Relaxed crystal structures

Tl2CuNbSe4 (Fddd), relaxed in r2SCAN+rVV10:
{"group": "Fddd", "origin": 2, "cell": {"a": 5.672, "b": 13.264, "c": 23.525}, "sites": [["Tl", "16g", 0.125, 0.125, 0.4413], ["Nb", "8a", 0.125, 0.125, 0.125], ["Cu", "8b", 0.125, 0.125, 0.625], ["Se", "32h", 0.3755, 0.0199, 0.1834]]}

K4CuAuBi2 (C2/m), relaxed in r2SCAN+rVV10:
{"group": "C2/m", "cell": {"a": 7.945, "b": 10.591, "c": 6.379, "beta": 88.76}, "sites": [["K", "8j", 0.6677, 0.1699, 0.2441], ["Au", "2a", 0, 0, 0], ["Cu", "2c", 0, 0, 0.5], ["Bi", "4i", 0.2675, 0, 0.2649]]}

Na4CuAuBi2 (C2/m), relaxed in r2SCAN+rVV10:
{"group": "C2/m", "cell": {"a": 7.735, "b": 9.352, "c": 5.618, "beta": 88.99}, "sites": [["Na", "8j", 0.6586, 0.18, 0.2411], ["Au", "2a", 0, 0, 0], ["Cu", "2c", 0, 0, 0.5], ["Bi", "4i", 0.2947, 0, 0.2698]]}

TlBi2CuTe4 (Cmc21), relaxed in r2SCAN+rVV10:
{"group": "Cmc2_1", "cell": {"a": 4.419, "b": 14.922, "c": 15.534}, "sites": [["Tl", "4a", 0, 0.1089, 0.256], ["Bi", "4a", 0, 0.3378, 0.036], ["Bi", "4a", 0, 0.3848, 0.4108], ["Cu", "4a", 0, 0.8501, 0.2088], ["Te", "4a", 0, 0.9771, 0.962], ["Te", "4a", 0, 0.4405, 0.2224], ["Te", "4a", 0, 0.2866, 0.6004], ["Te", "4a", 0, 0.2516, 0.8585]]}

CuHg2InTe4 (I-42m), relaxed in r2SCAN+rVV10:
{"group": "I-42m", "cell": {"a": 6.338, "c": 12.822}, "sites": [["Cu", "2a", 0, 0, 0], ["In", "2b", 0, 0, 0.5], ["Hg", "4d", 0, 0.5, 0.25], ["Te", "8i", 0.233, 0.233, 0.1166]]}

TlCuSb2Te4 (Cmc21), relaxed in r2SCAN+rVV10:
{"group": "Cmc2_1", "cell": {"a": 4.35, "b": 14.88, "c": 15.426}, "sites": [["Tl", "4a", 0, 0.1141, 0.256], ["Sb", "4a", 0, 0.3273, 0.0219], ["Sb", "4a", 0, 0.3966, 0.4024], ["Cu", "4a", 0, 0.8531, 0.1987], ["Te", "4a", 0, 0.9787, 0.9606], ["Te", "4a", 0, 0.4424, 0.2214], ["Te", "4a", 0, 0.2832, 0.5946], ["Te", "4a", 0, 0.2465, 0.8542]]}

TlCuSb2Te4 (Cmc21), relaxed in PBEsol:
{"group": "Cmc2_1", "cell": {"a": 4.324, "b": 14.614, "c": 15.185}, "sites": [["Tl", "4a", 0, 0.114, 0.256], ["Sb", "4a", 0, 0.3298, 0.0272], ["Sb", "4a", 0, 0.3938, 0.4045], ["Cu", "4a", 0, 0.8522, 0.1963], ["Te", "4a", 0, 0.9732, 0.9598], ["Te", "4a", 0, 0.4435, 0.2182], ["Te", "4a", 0, 0.2902, 0.5949], ["Te", "4a", 0, 0.244, 0.8531]]}
